Relaxed structures: amorphous SiO2/HfO2 with an oxide layer of 75% Na and 25% Al

Each slab has the added oxide between SiO2 below and HfO2 above. Learned potentials melted, quenched and relaxed it. DFT then relaxed only its middle, for up to 12 steps.

A slab (Al2Hf24Na6O102Si24), relaxed in r2SCAN:
158
Lattice="10.5 0 0 0 10.5 0 0 0 28" pbc="T T F"
O 10.209 9.089 5.206
O 7.659 10.104 5.196
O 9.969 1.146 5.293
O 5.818 1.536 5.311
O 5.078 9.391 5.271
O 4.571 6.675 5.387
O 2.568 8.235 5.406
O 1.618 2.688 5.556
Si 9.177 10.267 5.726
Si 6.171 0 5.772
O 4.926 4.071 5.758
O 2.42 5.132 5.797
O 7.561 3.459 5.945
Si 4.148 8.184 5.86
Si 1.2 8.951 5.92
O 1.77 10.483 5.932
Si 0.911 1.338 6.062
Si 6.017 2.934 6.15
Si 4.015 5.354 6.175
Si 1.333 4.062 6.391
O 10.188 4.301 6.398
Si 8.727 3.839 7.035
O 0.701 8.116 7.224
O 6.209 0.022 7.402
O 9.097 10.41 7.366
O 4.386 8.223 7.483
O 0.667 1.459 7.662
O 5.759 2.565 7.721
O 4.184 5.686 7.784
O 1.819 3.884 7.912
O 8.077 5.046 7.896
O 8.884 2.545 8.008
Si 9.695 1.157 8.252
Si 5.887 1.155 8.512
Si 4.749 7.035 8.543
O 6.361 6.863 8.753
Si 0.97 7.788 8.759
O 1.433 6.244 9.004
O 2.188 8.813 9.171
O 4.552 0.754 9.347
Si 1.707 4.666 9.327
Si 7.46 5.721 9.264
O 7.058 1.26 9.653
O 9.85 0.729 9.756
O 10.318 8.211 9.798
O 4.143 7.415 10.044
O 3.096 4.356 10.132
O 6.456 4.682 10.146
O 8.518 6.293 10.231
O 0.539 4.105 10.335
Si 2.981 8.45 10.52
Si 4.332 0.65 10.948
Si 9.996 0.716 11.335
Si 7.09 1.318 11.282
Si 0.252 8.362 11.34
O 3.528 9.776 11.293
O 3.586 1.996 11.439
Si 3.412 3.625 11.546
O 1.825 7.841 11.552
O 5.759 0.48 11.729
Si 6.391 4.31 11.711
Na 7.451 7.44 11.704
O 0.429 1.907 11.846
O 0.312 9.913 11.79
O 8.456 0.676 11.879
O 6.971 2.795 11.894
Si 0.538 3.533 11.869
O 4.785 4.238 12.167
O 9.642 7.687 12.27
O 2.063 3.856 12.465
O 9.847 3.92 12.84
O 7.193 5.246 12.774
Al 8.663 4.849 13.761
Si 9.631 7.609 13.907
Na 2.375 9.098 13.991
O 9.851 6.08 14.227
O 0.216 8.693 14.458
O 8.286 8.233 14.582
Na 9.773 2.439 14.855
Na 1.537 6.11 15.008
O 8.155 4.128 15.238
O 3.274 7.592 15.312
Al 9.349 9.518 15.324
O 8.753 0.596 15.372
Na 5.508 6.884 15.431
Na 5.86 3.453 15.501
O 4.626 5.291 16.83
O 9.66 9.178 17.003
O 4.314 2.444 17.089
O 9.548 2.578 17.09
O 7.077 6.113 17.12
O 9.599 6.07 17.128
O 1.793 9.658 17.107
O 4.309 9.701 17.079
O 1.814 2.501 17.174
O 7.017 2.47 17.155
O 1.971 5.924 17.212
Hf 3.022 7.962 17.184
O 7.15 9.453 17.241
Hf 8.394 4.318 17.319
Hf 8.286 0.872 17.358
Hf 3.108 0.79 17.626
Hf 3.139 4.165 17.606
Hf 8.335 7.684 17.657
O 4.588 7.618 18.456
Hf 5.666 5.868 18.593
Hf 5.688 9.483 18.63
O 9.781 0.693 18.737
Hf 0.387 2.519 18.653
Hf 5.693 2.463 18.709
Hf 0.481 6.002 18.667
Hf 0.44 9.461 18.673
O 9.805 4.28 18.866
O 4.511 0.755 19.044
O 7.062 4.247 19.023
O 1.794 7.803 19.038
O 7.024 0.754 19.103
O 4.477 4.179 19.099
O 9.76 7.741 19.067
O 1.78 0.739 19.16
O 1.782 4.226 19.163
O 6.995 7.716 19.18
O 0.63 2.485 20.794
O 5.881 2.487 20.798
O 0.635 5.988 20.796
O 5.884 5.986 20.797
O 0.633 9.49 20.797
O 5.884 9.489 20.798
O 3.159 2.487 20.996
O 8.409 2.486 20.993
O 3.162 5.985 20.994
O 8.412 5.987 20.991
O 3.161 9.487 20.994
O 8.41 9.487 21.001
Hf 2.048 0.736 21.279
Hf 7.298 0.737 21.283
Hf 2.048 4.237 21.281
Hf 7.297 4.236 21.28
Hf 2.05 7.736 21.28
Hf 7.299 7.736 21.282
Hf 4.633 2.486 22.385
Hf 9.885 2.485 22.381
Hf 4.636 5.985 22.384
Hf 9.884 5.985 22.382
Hf 4.635 9.487 22.383
Hf 9.888 9.485 22.385
O 0.683 0.737 22.754
O 3.49 0.737 22.807
O 5.931 0.738 22.756
O 8.742 0.738 22.809
O 0.68 4.236 22.751
O 3.489 4.237 22.809
O 5.931 4.235 22.754
O 8.74 4.237 22.804
O 0.682 7.738 22.753
O 3.491 7.737 22.806
O 5.932 7.735 22.755
O 8.741 7.734 22.808

A slab (Al2Hf24Na6O102Si24), relaxed in r2SCAN:
158
Lattice="10.5 0 0 0 10.5 0 0 0 29" pbc="T T F"
O 7.376 3.233 5.4
O 6.539 0.26 5.808
Si 7.037 1.801 6.185
O 9.09 5.178 6.3
Si 7.638 4.477 6.441
O 6.461 5.6 6.354
O 8.537 1.467 6.713
O 4.227 7.091 6.814
O 10.352 9.984 6.769
O 5.668 2.308 6.925
O 6.605 8.215 6.872
O 0.634 2.072 6.993
O 10.481 7.232 7.028
Si 6.073 9.755 7.024
Si 5.798 6.813 7.183
O 4.453 9.65 7.161
Si 9.944 0.983 7.299
O 2.06 8.692 7.295
O 3.15 3.108 7.39
O 0.946 4.693 7.402
Si 10.15 5.696 7.425
Si 0.469 8.68 7.545
Si 3.575 8.362 7.631
Si 1.544 3.213 7.731
O 7.687 3.846 7.939
Si 4.573 2.698 8.051
O 6.627 10.364 8.44
O 5.784 6.479 8.79
O 9.738 0.863 8.9
O 9.519 5.755 8.919
O 4.537 1.378 9.007
O 5.279 3.87 8.965
O 0.088 8.867 9.127
O 3.736 7.984 9.22
O 1.504 2.949 9.319
Si 6.876 3.673 9.323
Si 5.978 0.838 9.572
Si 4.419 6.584 9.742
O 6.96 2.13 9.836
O 3.291 5.527 9.89
Si 0.182 10.347 9.851
O 1.693 0.168 10.054
O 7.657 4.533 10.442
Si 9.149 5.224 10.388
Na 1.377 6.405 10.585
Si 1.083 3.183 10.849
O 10.394 4.31 10.828
Na 3.34 9.663 10.978
O 5.797 0.184 11.056
O 9.806 10.22 11.247
O 4.874 7.068 11.283
O 9.051 6.396 11.473
O 0.507 1.979 11.705
O 2.272 3.732 11.792
O 4.387 2.163 11.984
Si 10.084 0.861 12.361
Na 6.817 3.683 12.409
Si 5.208 0.842 12.496
O 4.574 4.752 12.469
Si 4.088 6.31 12.501
Si 3.603 3.428 12.626
O 8.696 1.618 12.744
O 2.467 6.509 12.675
Na 6.347 8.471 12.807
Si 9.079 6.303 13.13
O 4.462 10.139 13.169
O 6.327 1.542 13.484
O 0.115 5.854 13.456
O 8.823 7.869 13.509
O 7.892 5.306 13.627
O 0.169 0.212 13.711
O 4.659 7.096 13.775
Si 1.476 6.544 14.038
Si 7.843 1.465 14.113
O 3.455 3.256 14.215
O 1.099 8.08 14.426
Hf 9.916 9.079 14.582
O 8.103 10.484 14.778
O 8.139 2.749 15.042
O 2.175 5.897 15.328
Si 5.111 6.992 15.335
O 6.396 7.966 15.289
Na 3.851 9.963 15.329
O 5.591 5.426 15.494
Hf 7.594 4.638 15.598
O 9.227 5.736 15.824
Hf 4.159 3.778 15.996
O 5.964 3.107 16.421
O 4.001 7.534 16.36
O 9.208 8.466 16.363
Hf 7.191 9.389 16.385
O 5.681 0.134 16.746
O 3.362 2.173 16.918
Al 2.471 6.679 16.995
O 3.521 5.112 17.451
Hf 9.315 6.702 17.539
O 8.17 0.378 17.643
O 7.618 5.443 17.606
O 0.511 0.415 17.713
O 0.751 5.966 17.709
Hf 6.385 1.647 17.918
O 2.006 8.223 18.026
O 7.07 8.394 18.126
Al 9.54 1.505 18.285
Hf 2.038 1.769 18.292
O 8.148 2.698 18.426
O 0.278 2.872 18.359
O 5.665 3.215 19.078
O 9.647 8.353 19.071
Na 4.417 9.22 19.054
Hf 0.878 9.416 19.075
Hf 7.47 4.421 19.287
Hf 4.18 4.612 19.334
Hf 0.874 4.657 19.253
O 2.555 3.292 19.444
Hf 7.974 9.624 19.357
O 2.409 0.32 19.619
O 6.267 0.407 19.603
O 9.421 5.396 19.594
O 9.527 0.504 19.793
O 5.902 5.68 19.782
O 2.509 5.795 19.817
O 0.752 4.46 21.4
O 4.246 4.461 21.399
O 7.749 4.466 21.394
O 0.747 9.712 21.397
O 4.255 9.713 21.395
O 7.746 9.714 21.397
O 0.748 1.737 21.597
O 4.252 1.737 21.59
O 7.75 1.742 21.581
O 0.752 6.986 21.592
O 4.249 6.989 21.588
O 7.749 6.989 21.59
Hf 2.499 0.624 21.88
Hf 6.002 0.621 21.879
Hf 9.497 0.624 21.88
Hf 2.5 5.872 21.884
Hf 5.998 5.873 21.879
Hf 9.499 5.875 21.88
Hf 0.749 3.21 22.984
Hf 4.251 3.206 22.981
Hf 7.749 3.208 22.976
Hf 0.75 8.458 22.98
Hf 4.251 8.458 22.979
Hf 7.748 8.458 22.981
O 5.998 4.499 23.35
O 2.5 9.751 23.349
O 2.501 2.059 23.407
O 6.004 2.057 23.404
O 9.494 2.06 23.407
O 2.499 4.5 23.358
O 9.498 4.502 23.351
O 2.501 7.31 23.407
O 5.998 7.307 23.407
O 9.499 7.31 23.406
O 5.999 9.75 23.355
O 9.494 9.751 23.352

A slab (Al2Hf24Na6O102Si24), relaxed in r2SCAN:
158
Lattice="10.5 0 0 0 10.5 0 0 0 28" pbc="T T F"
O 6.931 1.698 5.058
O 6.355 4.455 5.288
O 7.755 9.486 5.282
O 8.863 3.273 5.407
O 6.727 7.056 5.557
O 9.401 7.14 5.645
Si 7.271 3.165 5.702
Si 6.895 0.259 5.86
O 0.881 2.665 5.895
Si 8.002 7.991 5.944
O 5.298 10.439 5.862
O 4.234 6.1 5.972
Si 5.842 5.8 6.103
O 1.516 6.285 6.111
O 3.029 1.208 6.48
Si 10.006 3.238 6.544
O 3.01 3.944 6.503
Si 2.876 5.554 6.696
Si 10.464 6.344 6.651
Si 2.219 2.569 6.814
O 10.113 4.796 6.99
Si 4.367 0.51 7.066
O 7.133 3.147 7.315
O 7.339 0.576 7.419
O 8.03 8.326 7.529
O 6.109 5.636 7.69
O 9.803 2.257 7.863
O 5.075 1.674 7.968
O 4.183 9.731 8.028
O 10.271 7.116 8.075
Si 6.678 1.872 8.185
O 2.779 5.827 8.296
O 1.797 2.549 8.394
Si 8.895 7.682 8.734
O 5.676 7.875 8.914
Si 6.365 6.447 9.058
Si 0.378 2.34 9.169
O 7.98 6.489 9.322
Si 4.445 8.83 9.331
Na 8.757 0.208 9.457
O 3.162 7.931 9.646
O 7.018 2.152 9.703
O 0.404 0.808 9.807
Si 2.559 6.46 9.788
O 9.559 8.523 9.924
O 0.04 3.441 10.232
O 5.883 5.732 10.392
O 1.101 6.793 10.447
O 7.266 9.664 10.511
O 4.646 9.606 10.724
Na 8.918 4.787 10.845
O 3.323 5.481 10.875
Si 0.1 7.951 11.051
Si 6.373 2.441 11.191
O 5.149 3.501 11.258
Si 0.557 0.474 11.441
Si 4.823 5.09 11.418
Si 6.091 10.003 11.447
O 0.758 9.315 11.608
O 5.738 1.095 11.738
O 9.55 0.889 11.961
O 7.717 2.918 11.953
O 1.725 1.259 12.124
O 9.747 7.049 12.122
Na 1.176 3.417 12.176
Na 3.542 0.232 12.624
Si 8.764 1.969 12.875
O 5.086 5.569 12.926
O 6.013 9.417 12.96
O 9.733 3.119 13.495
Si 9.444 6.794 13.711
O 8.061 5.939 13.941
O 7.888 1.26 13.976
O 10.475 5.697 14.358
O 9.508 8.222 14.42
Si 5.68 9.969 14.455
O 5.435 1.065 14.662
Hf 6.009 5.508 14.718
O 4.204 9.305 14.739
O 7.019 3.771 14.917
Hf 9.113 4.273 15.048
Al 6.91 1.94 15.262
O 10.082 0.142 15.355
Na 1.843 6.262 15.369
O 6.855 9.439 15.446
O 4.494 4.777 15.686
Si 10.149 9.073 15.65
O 1.212 8.636 15.81
Na 3.975 2.485 16.039
O 8.615 2.407 16.273
O 0.533 3.016 16.316
O 5.991 6.83 16.347
Hf 3.09 9.27 16.372
Al 10.131 1.429 16.486
O 2.635 0.721 16.71
O 8.527 5.316 16.708
O 3.184 7.214 16.822
O 6.196 2.015 16.968
O 9.206 8.586 16.973
Hf 6.772 8.52 17.168
Hf 4.571 5.615 17.588
O 0.721 5.939 17.642
O 5.091 9.61 17.551
Hf 7.637 3.457 17.837
O 2.928 4.494 17.949
O 10.415 0.348 17.983
Hf 1.021 3.913 17.992
O 6.174 4.656 18.183
Hf 9.319 6.177 18.403
O 2.342 9.228 18.396
O 7.472 10.047 18.494
Hf 2.145 0.722 18.634
Hf 5.809 0.823 18.573
Hf 2.147 7.24 18.556
O 9.489 4.186 18.659
O 7.835 7.519 18.898
Hf 9.304 9.478 18.915
O 3.964 1.558 19.065
O 0.943 2.294 19.124
O 7.365 2.094 19.219
O 4.011 6.942 19.166
O 0.163 7.765 19.198
O 2.217 0.695 20.799
O 5.72 0.696 20.798
O 9.215 0.689 20.796
O 2.212 5.944 20.797
O 5.718 5.946 20.794
O 9.221 5.939 20.795
O 2.218 3.22 20.987
O 5.717 3.222 20.985
O 9.217 3.215 20.991
O 2.218 8.47 20.988
O 5.717 8.472 20.986
O 9.219 8.466 20.988
Hf 0.468 2.101 21.28
Hf 3.967 2.105 21.28
Hf 7.466 2.102 21.281
Hf 0.467 7.35 21.281
Hf 3.966 7.356 21.277
Hf 7.466 7.353 21.276
Hf 2.217 4.688 22.379
Hf 5.718 4.689 22.376
Hf 9.217 4.687 22.379
Hf 2.218 9.937 22.38
Hf 5.718 9.938 22.379
Hf 9.217 9.935 22.379
O 3.966 5.98 22.747
O 7.467 5.98 22.747
O 0.465 0.727 22.751
O 3.968 0.729 22.75
O 7.468 0.729 22.755
O 0.469 3.536 22.806
O 3.968 3.539 22.805
O 7.464 3.539 22.806
O 0.465 5.978 22.756
O 0.468 8.786 22.807
O 3.968 8.788 22.807
O 7.466 8.787 22.802

A slab (Al2Hf24Na6O102Si24), relaxed in r2SCAN:
158
Lattice="10.5 0 0 0 10.5 0 0 0 28" pbc="T T F"
O 0.493 5.216 5.056
O 2.573 7.153 5.244
O 10.473 7.84 5.499
O 10.097 2.412 5.659
Si 1.056 6.641 5.681
O 5.292 7.533 5.763
O 3.752 9.564 5.796
O 7.954 8.522 5.909
Si 0.107 3.94 6.048
O 7.368 5.939 6.123
Si 3.743 7.962 6.096
O 5.491 1.182 6.262
Si 6.806 7.455 6.379
O 10.063 10.273 6.386
O 2.925 1.389 6.535
Si 9.496 8.738 6.451
Si 4.159 0.345 6.688
O 8.011 1.134 6.796
Si 9.605 1.288 6.768
O 1.523 3.655 6.752
O 6.892 3.44 6.916
O 9.396 4.462 6.986
Si 7.82 4.749 7.149
Si 6.64 1.864 7.193
O 1.114 6.364 7.273
Si 2.595 2.684 7.425
O 3.906 3.559 7.744
O 3.295 7.754 7.66
O 6.683 7.696 7.991
O 9.544 8.254 8.012
O 5.128 5.672 8.213
O 4.412 10.347 8.224
O 10.08 1.79 8.262
Si 2.109 6.927 8.405
O 7.615 5.301 8.667
O 6.284 1.548 8.759
O 2.072 2.208 8.861
Si 4.027 4.717 8.865
Si 6.416 6.373 8.875
O 2.717 5.629 9.159
Si 0.76 1.307 9.292
Si 10.434 8.695 9.343
O 0.578 10.187 9.261
Si 5.404 0.372 9.472
O 1.263 7.762 9.468
O 4.384 3.938 10.188
O 6.601 10.098 10.226
Na 9.059 5.944 10.512
O 6.148 6.56 10.46
O 4.346 0.858 10.618
O 9.539 8.288 10.622
O 0.751 1.656 10.872
O 10 3.917 10.905
Al 7.386 0.341 11.647
O 8.214 1.93 11.618
Si 0.764 3.096 11.61
Si 3.837 4.006 11.704
O 2.186 3.8 11.806
Si 5.262 6.737 11.894
Si 8.942 3.252 12.08
O 4.521 8.096 12.095
Si 4.613 1.184 12.208
O 4.233 5.478 12.194
Si 9.44 8.499 12.314
O 4.607 2.799 12.374
Na 2.505 9.01 12.497
O 8.234 9.562 12.495
O 8.089 4.504 12.618
O 6.035 0.654 12.699
O 8.953 6.961 12.826
O 0.304 8.959 12.925
O 10.347 2.9 12.998
O 6.415 6.561 13.047
O 3.462 0.56 13.152
Si 7.838 5.918 13.466
Na 6.148 9.028 13.494
Na 0.236 0.143 14.482
O 3.747 2.982 14.789
Na 0.979 3.669 14.857
O 7.781 5.576 15.021
Hf 3.436 0.843 15.172
Na 3.943 7.692 15.382
O 2.374 9.559 15.441
O 1.693 1.629 15.644
O 2.776 5.474 15.597
O 5.629 9.341 15.583
Si 3.717 4.152 15.845
O 5.111 4.434 16.69
O 4.586 1.147 16.79
Hf 7.046 5.604 16.931
O 8.044 7.493 16.907
O 10.457 0.167 17.046
O 0.307 7.245 16.997
O 0.327 3.891 17.141
O 5.556 7.074 17.073
Hf 6.665 8.988 17.128
Hf 1.361 9.088 17.118
O 2.83 3.629 17.174
O 7.689 3.596 17.216
O 7.471 0.422 17.355
Hf 1.603 5.679 17.471
Hf 1.591 1.97 17.635
O 2.766 7.633 17.601
Al 7.096 2.066 17.857
O 2.433 0.025 18.065
O 8.363 5.599 18.544
Hf 4.247 0.544 18.63
Hf 9.406 3.821 18.609
Hf 9.407 7.382 18.557
Hf 9.262 0.207 18.678
Hf 4.312 3.851 18.67
Hf 4.38 7.127 18.664
O 3.094 5.493 18.849
O 5.256 9.134 18.818
O 8.214 9.009 18.912
O 5.694 2.174 18.983
O 0.303 2.066 19.12
O 8.39 2.06 19.051
O 3.111 2.191 19.084
O 5.645 5.475 19.111
O 0.35 5.615 19.106
O 0.315 9.011 19.062
O 9.712 3.83 20.748
O 9.709 7.329 20.749
O 4.46 0.331 20.756
O 9.71 0.328 20.752
O 4.46 3.835 20.759
O 4.459 7.331 20.759
O 6.99 0.327 20.943
O 6.99 3.828 20.944
O 1.74 0.328 20.956
O 1.741 3.826 20.953
O 1.74 7.329 20.954
O 6.987 7.325 20.951
Hf 0.627 2.077 21.238
Hf 5.875 2.077 21.234
Hf 0.628 5.577 21.234
Hf 5.873 5.575 21.242
Hf 0.626 9.077 21.237
Hf 5.875 9.078 21.236
Hf 3.214 0.327 22.344
Hf 8.461 0.325 22.334
Hf 3.212 3.827 22.345
Hf 8.463 3.825 22.333
Hf 3.212 7.328 22.346
Hf 8.464 7.324 22.335
O 4.51 2.081 22.71
O 9.758 2.08 22.708
O 4.51 5.578 22.72
O 9.759 5.575 22.706
O 4.512 9.08 22.715
O 9.759 9.074 22.709
O 2.067 2.078 22.77
O 7.317 2.075 22.757
O 2.067 5.578 22.765
O 7.317 5.573 22.763
O 2.068 9.078 22.769
O 7.318 9.078 22.758

A slab (Al2Hf24Na6O102Si24), relaxed in r2SCAN:
158
Lattice="10.5 0 0 0 10.5 0 0 0 28" pbc="T T F"
O 1.396 0.926 5.231
O 4.021 1.155 5.273
O 2.792 8.955 5.278
O 6.609 2.054 5.427
O 0.823 3.657 5.537
Si 2.76 0.124 5.692
O 9.337 1.757 5.679
O 4.261 6.503 5.729
O 4.731 3.863 5.802
Si 0.438 2.083 5.922
Si 5.057 2.26 5.959
O 1.676 6.366 6.126
Si 2.963 7.455 6.109
O 9.622 5.495 6.338
Si 7.914 2.068 6.432
Si 0.707 5.04 6.475
Si 5.08 5.308 6.527
O 6.716 5.609 6.539
O 8.079 3.522 7.136
Si 8.201 5.135 7.108
O 2.84 0.066 7.311
O 0.707 1.94 7.504
O 7.493 1.018 7.623
O 5.08 1.998 7.572
O 3.342 8.028 7.586
O 5.368 9.921 7.886
O 1.086 4.467 7.988
O 4.499 5.243 8.056
Si 3.788 9.513 8.079
Si 6.01 0.874 8.302
O 8.447 5.785 8.565
Si 0.792 3.009 8.707
O 9.753 2.875 9.235
Si 4.772 5.657 9.59
O 7.085 3.533 9.706
O 3.639 9.521 9.666
O 6.264 6.19 9.813
O 6.06 1.084 9.915
O 1.592 2.742 10.093
O 3.753 6.83 10.099
Si 8.671 3.43 10.243
Si 7.888 6.115 10.179
Na 0.362 6.473 10.216
O 8.651 7.602 10.226
O 4.312 4.284 10.337
O 9.097 4.91 10.688
Si 3.396 8.291 10.686
Si 6.615 2.363 10.751
O 1.759 8.343 10.867
O 8.174 2.222 11.312
O 1.653 0.53 11.544
O 10.063 9.546 11.51
Si 8.882 8.403 11.639
Si 1.577 2.153 11.667
Si 4.249 3.695 11.832
O 5.586 2.724 11.937
O 7.453 6.065 11.934
Si 1.142 9.517 11.86
O 4.129 8.661 12.058
O 3.027 2.691 12.201
O 7.626 9.085 12.293
O 9.716 7.208 12.498
O 0.414 2.586 12.711
O 4.191 4.961 12.789
Na 8.966 0.505 12.895
Na 5.771 10.34 12.886
Na 5.877 7.298 12.969
Si 8.61 6.11 13.083
O 1.595 9.053 13.335
O 9.286 4.792 13.625
Al 3.311 8.704 13.659
Al 9.905 3.237 14.113
O 3.68 7.096 14.172
O 8.507 2.126 14.305
Si 3.926 5.511 14.337
O 8.019 6.96 14.348
O 3.995 10.076 14.439
Na 0.351 7.668 14.696
O 6.348 8.95 14.742
O 9.106 9.521 14.811
Na 3.799 2.243 14.866
O 2.6 4.784 14.919
Si 7.872 8.476 14.941
O 5.957 1.305 15.008
O 5.331 5.095 15.024
Si 7.385 1.907 15.435
O 10.359 3.532 15.804
Hf 5.15 9.968 16.054
O 7.296 3.244 16.417
O 7.81 0.819 16.642
O 8.031 8.304 16.562
O 3.591 8.74 16.625
O 3.73 0.826 16.823
O 0.421 5.938 16.779
O 0.573 8.695 16.755
O 0.482 0.732 16.851
O 3.974 3.521 16.851
Hf 2.266 4.856 16.943
O 7.473 5.782 16.935
Hf 9.214 4.745 16.995
Hf 5.627 4.811 17.026
O 3.925 6.065 16.963
Hf 9.362 9.879 17.037
Hf 2.138 9.982 17.306
O 5.777 8.556 17.865
O 1.884 3.312 18.177
Hf 4.019 2.145 18.325
O 9.19 3.285 18.349
Hf 7.451 7.364 18.289
Hf 4.019 7.53 18.306
Hf 7.372 2.049 18.361
Hf 0.361 2.067 18.354
Hf 0.464 7.343 18.356
O 5.81 3.363 18.531
O 9.245 8.574 18.618
O 5.707 0.856 18.716
O 2.15 6.037 18.75
O 2.206 8.601 18.747
O 9.16 0.743 18.787
O 9.266 6.005 18.754
O 5.703 6.134 18.781
O 2.185 0.847 18.852
O 0.446 1.953 20.445
O 3.956 1.953 20.448
O 7.446 1.953 20.448
O 0.451 7.204 20.445
O 3.954 7.202 20.447
O 7.448 7.203 20.447
O 0.451 4.673 20.635
O 3.953 4.672 20.637
O 7.455 4.673 20.639
O 0.446 9.924 20.649
O 3.95 9.923 20.646
O 7.445 9.922 20.647
Hf 2.198 0.535 20.93
Hf 5.698 0.54 20.935
Hf 9.195 0.536 20.932
Hf 2.202 5.787 20.923
Hf 5.703 5.79 20.923
Hf 9.202 5.788 20.925
Hf 0.449 3.2 22.029
Hf 3.95 3.201 22.03
Hf 7.45 3.202 22.032
Hf 0.447 8.447 22.035
Hf 3.949 8.448 22.035
Hf 7.445 8.447 22.036
O 2.199 1.901 22.402
O 5.699 1.905 22.411
O 9.196 1.902 22.404
O 2.199 4.343 22.448
O 5.701 4.347 22.45
O 2.198 7.148 22.401
O 5.699 7.15 22.405
O 9.199 7.15 22.403
O 9.203 4.345 22.454
O 2.198 9.591 22.458
O 5.696 9.594 22.464
O 9.194 9.591 22.459

A slab (Al2Hf24Na6O102Si24), relaxed in r2SCAN:
158
Lattice="10.5 0 0 0 10.5 0 0 0 28" pbc="T T F"
O 1.267 0.123 5.22
O 0.49 7.967 5.324
O 6.557 0.323 5.414
O 2.345 2.781 5.391
O 3.813 0.568 5.532
O 9.202 10.196 5.46
O 9.549 5.747 5.712
Si 2.338 1.19 5.849
O 5.148 8.707 5.82
Si 0.176 9.542 5.792
O 1.743 5.409 5.877
O 7.135 4.186 6.038
O 4.388 4.452 6.105
Si 0.481 6.482 6.11
O 7.004 6.656 6.133
Si 5.132 10.328 6.077
Si 2.765 4.144 6.247
Si 7.849 10.387 6.345
Si 8.097 5.47 6.413
Si 6.256 7.944 6.752
Si 5.749 4.013 6.928
O 7.51 8.94 7.016
O 1.971 1.234 7.433
O 0.181 9.492 7.406
O 5.652 2.505 7.482
O 7.8 0.941 7.606
O 5.297 0.058 7.702
O 0.517 6.892 7.684
O 2.685 3.723 7.817
O 8.501 5.274 7.989
O 5.387 7.601 8.082
Si 6.307 1.23 8.254
O 5.978 4.854 8.319
Si 0.326 8.301 8.474
Si 2.272 2.344 8.562
Si 7.318 5.174 9.136
O 0.954 2.872 9.327
O 3.364 1.812 9.634
O 9.778 7.794 9.633
O 1.587 8.241 9.558
Si 5.918 7.767 9.73
O 6.392 1.43 9.826
O 6.979 6.524 9.929
O 7.452 3.854 10.047
O 1.007 5.601 10.267
Na 3.211 9.708 10.284
O 6.571 9.092 10.353
Si 0.951 3.981 10.533
Si 0.578 7.212 10.534
O 4.533 7.558 10.64
Si 6.644 2.672 10.84
Na 3.724 5.475 10.826
Si 3.59 2.453 11.156
O 5.089 3.141 11.231
O 10.06 3.584 11.187
O 2.43 3.637 11.26
O 7.776 2.274 11.943
O 0.593 7.601 12.025
O 3.343 1.267 12.168
Al 6.794 9.431 12.169
Si 8.868 3.473 12.261
Si 4.441 7.829 12.357
O 7.886 4.757 12.505
O 3.614 9.253 12.54
O 5.729 0.297 12.603
O 3.659 6.5 12.814
O 5.943 8.008 12.844
O 8.27 9.579 12.999
Si 4.224 0.223 13.172
O 9.661 3.664 13.675
Al 0.159 7.352 13.713
O 9.212 6.458 13.929
Si 8.621 5.008 13.996
O 1.444 6.318 14.235
Si 3.042 6.304 14.431
O 10.392 8.951 14.367
Si 8.869 9.606 14.517
O 3.831 0.547 14.66
Na 2.041 9.508 14.74
O 3.526 4.846 14.932
Na 6.731 2.434 15.011
Na 1.219 3.775 15.016
O 8.788 0.622 15.123
Na 6.473 7.024 15.102
O 3.609 7.693 15.052
O 7.802 4.576 15.253
O 8.06 8.631 15.568
O 5.032 2.634 16.69
O 10.274 2.851 16.705
O 2.5 2.716 16.766
O 10.2 6.149 16.782
O 5.011 6.241 16.831
O 5.038 9.675 16.843
O 2.433 9.717 16.88
O 7.758 2.685 17.004
Hf 3.789 4.46 17.025
O 2.49 6.191 16.964
Hf 3.794 0.932 17.055
Hf 9.17 1.142 17.086
O 7.722 6.263 17.099
O 9.998 9.721 17.064
Hf 8.919 4.488 17.22
Hf 9.08 7.841 17.2
Hf 3.765 7.944 17.172
Hf 1.186 2.764 18.347
Hf 6.308 2.673 18.376
Hf 1.106 6.17 18.392
Hf 6.276 6.178 18.429
Hf 1.083 9.72 18.404
O 5.214 4.401 18.542
Hf 6.255 9.695 18.48
O 7.753 0.734 18.626
O 5.173 0.965 18.63
O 0.056 1.075 18.601
O 10.463 4.447 18.65
O 0.035 7.898 18.661
O 5.201 7.937 18.71
O 7.772 8.199 18.746
O 2.564 0.983 18.774
O 2.549 4.417 18.795
O 2.525 7.993 18.84
O 7.724 4.433 18.873
O 1.385 2.71 20.503
O 6.631 2.715 20.508
O 1.377 6.213 20.507
O 6.628 6.209 20.493
O 1.378 9.704 20.509
O 6.631 9.705 20.502
O 3.909 2.708 20.702
O 9.158 2.712 20.696
O 3.902 6.209 20.695
O 9.156 6.212 20.706
O 3.906 9.707 20.696
O 9.157 9.713 20.709
Hf 2.794 0.958 20.988
Hf 8.045 0.962 20.992
Hf 2.793 4.458 20.986
Hf 8.042 4.462 20.987
Hf 2.788 7.959 20.99
Hf 8.044 7.961 20.987
Hf 0.128 2.711 22.085
Hf 5.377 2.709 22.091
Hf 0.127 6.21 22.094
Hf 5.379 6.208 22.078
Hf 0.129 9.71 22.095
Hf 5.377 9.706 22.084
O 1.422 0.961 22.458
O 4.231 0.957 22.515
O 6.67 0.958 22.459
O 9.482 0.967 22.52
O 1.422 4.462 22.458
O 4.231 4.46 22.512
O 6.671 4.465 22.459
O 9.48 4.459 22.515
O 1.421 7.961 22.468
O 4.23 7.959 22.511
O 6.67 7.955 22.454
O 9.479 7.962 22.52
